Relaxed structures from a DFT study of the etch step (*Ge)(*Si)SiF2 + HF(g) → (*Ge)SiF3 + *SiH (HF breaking the Si-Si back bond; once the site has reacted with 1 HF) on Si0.5Ge0.5(100)-(2×1), with one H on each dimer atom

They can include metastable forms, forms that only their symmetry keeps from distorting, and reference structures, such as a clean host or a free molecule. Many lattices were held, and may come from another functional. Learned potentials proposed many of the starting structures, and made any amorphous part.

A slab (3 F, 28 Ge, 25 H and 28 Si atoms), relaxed in r2SCAN+rVV10 with the first 32 atoms held:
84
Lattice="11.0667 0 0 0 11.0667 0 0 0 25" pbc="T T F"
H 3.598 0.842 6.015
H 9.121 0.841 6.005
H 4.704 1.916 6.021
H 10.257 1.954 6.036
H 0.807 3.582 6.037
H 6.372 3.599 6.016
H 1.93 4.685 6.029
H 7.483 4.721 6.046
H 9.133 6.326 6.044
H 3.584 6.371 6
H 4.724 7.489 6.036
H 10.237 7.505 6.044
H 0.831 9.102 6.049
H 6.342 9.119 6.042
H 1.928 10.234 6.016
H 7.467 10.225 6.018
Ge 2.767 0 6.959
Ge 8.3 0 6.959
Si 0 2.767 6.959
Ge 5.533 2.767 6.959
Ge 2.767 5.533 6.959
Si 8.3 5.533 6.959
Si 0 8.3 6.959
Si 5.533 8.3 6.959
Si 1.383 1.383 8.343
Ge 6.917 1.383 8.343
Si 4.15 4.15 8.343
Ge 9.683 4.15 8.343
Si 1.383 6.917 8.343
Si 6.917 6.917 8.343
Ge 4.15 9.683 8.343
Ge 9.683 9.683 8.343
Si 2.742 2.801 9.674
Si 0.035 5.519 9.707
Ge 5.527 5.543 9.729
Ge 2.753 8.282 9.744
Si 8.263 8.281 9.692
Si 5.543 11.062 9.716
Ge 11.064 0.045 9.763
Ge 8.335 2.74 9.793
Ge 4.14 1.402 11.031
Ge 9.637 6.871 11.043
Si 1.367 4.126 11.092
Si 6.933 4.17 11.063
Si 1.399 9.706 11.063
Ge 6.903 9.665 11.131
Si 9.714 1.393 11.237
Ge 4.158 6.929 11.235
Ge 5.588 2.799 12.424
Si 8.227 5.502 12.441
Ge 11.055 8.321 12.371
Si 2.771 11.057 12.374
Si 0.061 2.774 12.543
Ge 2.7 5.484 12.587
Si 5.534 8.356 12.627
Ge 8.318 11.029 12.613
Si 1.448 1.296 13.813
Ge 4.18 4.071 13.932
Ge 9.667 4.195 13.865
Si 6.959 6.906 13.865
Ge 1.302 6.994 13.935
Si 9.786 9.624 13.909
Si 4.079 9.79 13.868
Ge 6.851 1.393 13.963
Si 4.98 0.47 15.147
Si 10.557 6.021 15.139
Ge 8.847 7.767 15.107
Ge 2.261 8.889 15.149
Si 0.509 10.603 15.069
Ge 3.236 2.182 15.153
Si 5.428 5.677 15.165
Ge 8.444 2.651 15.299
F 4.296 6.66 15.73
H 9.484 1.624 15.802
H 7.846 3.336 16.534
F 6.124 5.082 16.475
H 10.871 5.649 16.548
H 0.165 11.01 16.461
H 5.298 0.109 16.552
H 2.799 2.551 16.586
H 8.488 8.13 16.587
H 2.62 8.58 16.613
H 6.908 8.496 16.73
F 5.988 8.65 16.661

A slab (3 F, 28 Ge, 25 H and 28 Si atoms), relaxed in r2SCAN+rVV10 with the first 32 atoms held:
84
Lattice="11.0667 0 0 0 11.0667 0 0 0 25" pbc="T T F"
H 3.598 0.842 6.015
H 9.121 0.841 6.005
H 4.704 1.916 6.021
H 10.257 1.954 6.036
H 0.807 3.582 6.037
H 6.372 3.599 6.016
H 1.93 4.685 6.029
H 7.483 4.721 6.046
H 9.133 6.326 6.044
H 3.584 6.371 6
H 4.724 7.489 6.036
H 10.237 7.505 6.044
H 0.831 9.102 6.049
H 6.342 9.119 6.042
H 1.928 10.234 6.016
H 7.467 10.225 6.018
Ge 2.767 0 6.959
Ge 8.3 0 6.959
Si 0 2.767 6.959
Ge 5.533 2.767 6.959
Ge 2.767 5.533 6.959
Si 8.3 5.533 6.959
Si 0 8.3 6.959
Si 5.533 8.3 6.959
Si 1.383 1.383 8.343
Ge 6.917 1.383 8.343
Si 4.15 4.15 8.343
Ge 9.683 4.15 8.343
Si 1.383 6.917 8.343
Si 6.917 6.917 8.343
Ge 4.15 9.683 8.343
Ge 9.683 9.683 8.343
Si 5.539 0.007 9.736
Si 2.746 2.8 9.68
Si 0.052 5.512 9.686
Ge 5.526 5.537 9.729
Ge 2.755 8.274 9.744
Si 8.259 8.289 9.687
Ge 11.062 0.047 9.762
Ge 8.325 2.736 9.796
Ge 9.685 6.893 10.988
Ge 4.156 1.447 11.073
Si 1.355 4.112 11.09
Si 6.944 4.185 11.072
Si 1.406 9.709 11.052
Ge 6.889 9.652 11.147
Si 9.703 1.388 11.238
Ge 4.148 6.907 11.238
Si 8.315 5.519 12.363
Ge 11.053 8.337 12.362
Si 2.78 11.05 12.36
Si 0.053 2.759 12.547
Ge 5.606 2.867 12.509
Ge 2.659 5.482 12.59
Si 5.529 8.306 12.639
Ge 8.309 11.027 12.62
Si 1.409 1.236 13.791
Si 7.055 6.88 13.778
Ge 9.679 4.209 13.854
Ge 1.266 6.993 13.933
Si 9.753 9.593 13.911
Si 4.07 9.76 13.851
Ge 6.855 1.394 13.989
Ge 4.06 4.057 14.003
H 6.354 5.838 14.58
Si 4.973 0.432 15.131
Ge 3.172 2.086 15.147
Ge 8.806 7.769 15.14
Ge 2.235 8.886 15.136
Si 0.463 10.578 15.061
Si 10.531 6.037 15.157
Ge 8.34 2.786 15.311
F 4.611 6.954 15.803
Si 4.378 5.384 15.94
H 9.306 1.878 16.102
H 7.568 3.647 16.324
H 0.132 11.015 16.448
H 5.302 0.025 16.527
H 10.883 5.642 16.55
H 2.751 2.431 16.591
H 8.342 8.151 16.56
H 2.592 8.573 16.602
F 2.971 5.298 16.678
F 5.451 4.866 16.981

A slab (3 F, 28 Ge, 25 H and 28 Si atoms), relaxed in r2SCAN+rVV10 with the first 32 atoms held:
84
Lattice="11.0667 0 0 0 11.0667 0 0 0 25" pbc="T T F"
H 3.598 0.842 6.015
H 9.121 0.841 6.005
H 4.704 1.916 6.021
H 10.257 1.954 6.036
H 0.807 3.582 6.037
H 6.372 3.599 6.016
H 1.93 4.685 6.029
H 7.483 4.721 6.046
H 9.133 6.326 6.044
H 3.584 6.371 6
H 4.724 7.489 6.036
H 10.237 7.505 6.044
H 0.831 9.102 6.049
H 6.342 9.119 6.042
H 1.928 10.234 6.016
H 7.467 10.225 6.018
Ge 2.767 0 6.959
Ge 8.3 0 6.959
Si 0 2.767 6.959
Ge 5.533 2.767 6.959
Ge 2.767 5.533 6.959
Si 8.3 5.533 6.959
Si 0 8.3 6.959
Si 5.533 8.3 6.959
Si 1.383 1.383 8.343
Ge 6.917 1.383 8.343
Si 4.15 4.15 8.343
Ge 9.683 4.15 8.343
Si 1.383 6.917 8.343
Si 6.917 6.917 8.343
Ge 4.15 9.683 8.343
Ge 9.683 9.683 8.343
Si 2.744 2.799 9.674
Si 0.037 5.517 9.705
Ge 5.527 5.542 9.729
Ge 2.75 8.284 9.744
Si 8.265 8.278 9.691
Si 5.545 11.06 9.717
Ge 11.063 0.048 9.766
Ge 8.334 2.74 9.796
Ge 4.144 1.404 11.032
Ge 9.643 6.87 11.04
Si 1.366 4.123 11.091
Si 6.934 4.173 11.065
Si 1.397 9.708 11.066
Ge 6.908 9.663 11.13
Si 9.713 1.396 11.243
Ge 4.156 6.931 11.232
Ge 5.584 2.811 12.43
Si 8.236 5.502 12.439
Ge 11.048 8.326 12.372
Si 2.772 11.061 12.373
Si 0.061 2.78 12.55
Ge 2.688 5.494 12.581
Si 5.535 8.352 12.624
Ge 8.319 11.026 12.616
Si 1.446 1.292 13.818
Ge 4.149 4.074 13.931
Ge 9.67 4.205 13.879
Si 6.978 6.916 13.855
Ge 1.282 6.988 13.935
Si 9.771 9.608 13.92
Si 4.084 9.794 13.863
Ge 6.851 1.398 13.961
Si 4.989 0.469 15.15
Si 5.513 5.599 15.134
Ge 2.258 8.885 15.129
Si 0.502 10.596 15.067
Ge 3.235 2.172 15.163
Si 10.529 6.046 15.155
Ge 8.811 7.79 15.165
Ge 8.497 2.598 15.289
H 9.565 1.533 15.631
F 4.49 6.597 15.925
F 6.284 4.891 16.342
H 0.185 10.99 16.47
H 5.319 0.106 16.551
H 2.802 2.541 16.598
H 8.001 3.176 16.618
H 10.877 5.657 16.552
H 8.4 8.16 16.6
H 2.629 8.564 16.593
H 5.151 7.966 16.71
F 5.73 8.667 16.922

A slab (3 F, 28 Ge, 25 H and 28 Si atoms), relaxed in r2SCAN+rVV10 with the first 32 atoms held:
84
Lattice="11.0667 0 0 0 11.0667 0 0 0 25" pbc="T T F"
H 3.598 0.842 6.015
H 9.121 0.841 6.005
H 4.704 1.916 6.021
H 10.257 1.954 6.036
H 0.807 3.582 6.037
H 6.372 3.599 6.016
H 1.93 4.685 6.029
H 7.483 4.721 6.046
H 9.133 6.326 6.044
H 3.584 6.371 6
H 4.724 7.489 6.036
H 10.237 7.505 6.044
H 0.831 9.102 6.049
H 6.342 9.119 6.042
H 1.928 10.234 6.016
H 7.467 10.225 6.018
Ge 2.767 0 6.959
Ge 8.3 0 6.959
Si 0 2.767 6.959
Ge 5.533 2.767 6.959
Ge 2.767 5.533 6.959
Si 8.3 5.533 6.959
Si 0 8.3 6.959
Si 5.533 8.3 6.959
Si 1.383 1.383 8.343
Ge 6.917 1.383 8.343
Si 4.15 4.15 8.343
Ge 9.683 4.15 8.343
Si 1.383 6.917 8.343
Si 6.917 6.917 8.343
Ge 4.15 9.683 8.343
Ge 9.683 9.683 8.343
Si 2.741 2.801 9.674
Si 0.038 5.516 9.704
Ge 5.529 5.539 9.73
Ge 2.752 8.282 9.744
Si 8.266 8.276 9.689
Si 5.543 11.062 9.717
Ge 11.063 0.05 9.764
Ge 8.335 2.74 9.796
Ge 4.144 1.409 11.033
Ge 9.644 6.868 11.037
Si 1.363 4.122 11.094
Si 6.937 4.172 11.07
Si 1.397 9.708 11.061
Ge 6.908 9.66 11.124
Si 9.717 1.4 11.244
Ge 4.156 6.925 11.232
Ge 5.583 2.812 12.436
Si 8.246 5.498 12.441
Ge 11.049 8.325 12.365
Si 2.77 11.063 12.367
Si 0.06 2.784 12.562
Ge 2.686 5.489 12.585
Si 5.539 8.345 12.619
Ge 8.323 11.022 12.602
Si 1.45 1.291 13.82
Si 4.074 9.78 13.846
Ge 6.853 1.383 13.946
Ge 4.153 4.074 13.946
Ge 9.671 4.212 13.902
Si 6.991 6.912 13.853
Ge 1.274 6.986 13.932
Si 9.775 9.611 13.907
Si 4.992 0.446 15.13
Si 5.46 5.671 15.13
Ge 2.253 8.879 15.126
Si 0.502 10.594 15.061
Ge 3.243 2.161 15.172
Si 10.535 6.055 15.182
Ge 8.818 7.803 15.165
Ge 8.468 2.602 15.288
H 9.527 1.553 15.697
F 4.459 6.721 15.816
F 6.154 4.978 16.426
H 5.338 0.032 16.521
H 0.174 10.991 16.46
H 2.816 2.516 16.612
H 7.899 3.176 16.589
H 10.927 5.679 16.565
H 8.374 8.218 16.578
H 2.624 8.573 16.59
H 7.573 5.335 17.326
F 8.41 5.591 17.649

A slab (3 F, 28 Ge, 25 H and 28 Si atoms), relaxed in r2SCAN+rVV10 with the first 32 atoms held:
84
Lattice="11.0667 0 0 0 11.0667 0 0 0 25" pbc="T T F"
H 3.598 0.842 6.015
H 9.121 0.841 6.005
H 4.704 1.916 6.021
H 10.257 1.954 6.036
H 0.807 3.582 6.037
H 6.372 3.599 6.016
H 1.93 4.685 6.029
H 7.483 4.721 6.046
H 9.133 6.326 6.044
H 3.584 6.371 6
H 4.724 7.489 6.036
H 10.237 7.505 6.044
H 0.831 9.102 6.049
H 6.342 9.119 6.042
H 1.928 10.234 6.016
H 7.467 10.225 6.018
Ge 2.767 0 6.959
Ge 8.3 0 6.959
Si 0 2.767 6.959
Ge 5.533 2.767 6.959
Ge 2.767 5.533 6.959
Si 8.3 5.533 6.959
Si 0 8.3 6.959
Si 5.533 8.3 6.959
Si 1.383 1.383 8.343
Ge 6.917 1.383 8.343
Si 4.15 4.15 8.343
Ge 9.683 4.15 8.343
Si 1.383 6.917 8.343
Si 6.917 6.917 8.343
Ge 4.15 9.683 8.343
Ge 9.683 9.683 8.343
Si 5.539 0.008 9.736
Si 2.746 2.801 9.68
Si 0.052 5.513 9.686
Ge 5.528 5.535 9.73
Ge 2.754 8.273 9.745
Si 8.26 8.289 9.686
Ge 11.062 0.047 9.762
Ge 8.325 2.736 9.796
Ge 9.684 6.893 10.989
Ge 4.156 1.447 11.073
Si 1.356 4.116 11.09
Si 6.945 4.184 11.074
Si 1.407 9.71 11.052
Ge 6.89 9.652 11.145
Si 9.704 1.389 11.238
Ge 4.151 6.906 11.238
Si 8.316 5.52 12.365
Ge 11.054 8.338 12.363
Si 2.781 11.051 12.359
Si 0.054 2.762 12.547
Ge 5.605 2.868 12.512
Ge 2.662 5.483 12.594
Si 5.53 8.307 12.638
Ge 8.31 11.027 12.618
Si 1.412 1.239 13.79
Si 7.058 6.884 13.779
Si 4.071 9.761 13.849
Ge 9.678 4.209 13.856
Ge 1.27 6.997 13.936
Si 9.754 9.596 13.911
Ge 6.857 1.392 13.988
Ge 4.062 4.058 14.01
H 6.357 5.842 14.581
Si 4.976 0.43 15.132
Ge 8.809 7.772 15.142
Ge 2.237 8.893 15.138
Si 0.464 10.583 15.06
Ge 3.174 2.084 15.151
Si 10.533 6.038 15.157
Ge 8.347 2.779 15.312
F 4.6 6.955 15.793
Si 4.404 5.382 15.946
H 9.323 1.868 16.088
H 7.584 3.633 16.337
H 0.133 11.021 16.446
H 5.304 0.018 16.527
H 2.749 2.422 16.595
H 10.883 5.645 16.551
H 8.343 8.153 16.562
H 2.595 8.583 16.605
F 3.025 5.27 16.731
F 5.518 4.893 16.96

A slab (3 F, 28 Ge, 25 H and 28 Si atoms), relaxed in r2SCAN+rVV10 with the first 32 atoms held:
84
Lattice="11.0667 0 0 0 11.0667 0 0 0 25" pbc="T T F"
H 3.598 0.842 6.015
H 9.121 0.841 6.006
H 4.704 1.916 6.021
H 10.257 1.954 6.036
H 0.807 3.582 6.037
H 6.372 3.599 6.017
H 1.93 4.685 6.029
H 7.483 4.721 6.046
H 9.133 6.326 6.044
H 3.584 6.371 6
H 4.724 7.488 6.036
H 10.237 7.505 6.044
H 0.831 9.102 6.049
H 6.342 9.119 6.042
H 1.928 10.234 6.017
H 7.467 10.225 6.018
Ge 2.767 0 6.959
Ge 8.3 0 6.959
Si 0 2.767 6.959
Ge 5.533 2.767 6.959
Ge 2.767 5.533 6.959
Si 8.3 5.533 6.959
Si 0 8.3 6.959
Si 5.533 8.3 6.959
Si 1.383 1.383 8.343
Ge 6.917 1.383 8.343
Si 4.15 4.15 8.343
Ge 9.683 4.15 8.343
Si 1.383 6.917 8.343
Si 6.917 6.917 8.343
Ge 4.15 9.683 8.343
Ge 9.683 9.683 8.343
Si 5.538 0.008 9.737
Si 2.745 2.801 9.68
Si 0.051 5.513 9.686
Ge 5.528 5.536 9.73
Ge 2.754 8.272 9.745
Si 8.26 8.289 9.688
Ge 11.062 0.046 9.763
Ge 8.325 2.735 9.798
Ge 9.684 6.893 10.99
Ge 4.157 1.449 11.075
Si 1.355 4.115 11.089
Si 6.944 4.184 11.076
Si 1.407 9.709 11.053
Ge 6.891 9.652 11.147
Si 9.703 1.388 11.239
Ge 4.15 6.906 11.24
Si 8.315 5.52 12.366
Ge 11.055 8.337 12.365
Si 2.781 11.051 12.36
Si 0.054 2.761 12.546
Ge 5.603 2.869 12.515
Ge 2.66 5.481 12.593
Si 5.531 8.306 12.639
Ge 8.309 11.026 12.621
Si 1.41 1.237 13.791
Si 7.057 6.882 13.781
Si 4.072 9.762 13.849
Ge 9.679 4.209 13.856
Ge 1.27 6.995 13.938
Si 9.754 9.594 13.913
Ge 6.857 1.395 13.991
Ge 4.057 4.056 14.014
H 6.354 5.841 14.585
Si 4.977 0.43 15.133
Ge 8.808 7.772 15.143
Ge 2.238 8.892 15.138
Si 0.464 10.58 15.061
Ge 3.172 2.081 15.152
Si 10.533 6.037 15.159
Ge 8.352 2.778 15.313
F 4.599 6.949 15.806
Si 4.389 5.377 15.953
H 9.33 1.863 16.081
H 7.594 3.628 16.345
H 0.135 11.018 16.449
H 5.303 0.016 16.528
H 2.748 2.42 16.597
H 10.882 5.642 16.552
H 8.343 8.152 16.563
H 2.596 8.583 16.605
F 3.002 5.272 16.727
F 5.493 4.873 16.969
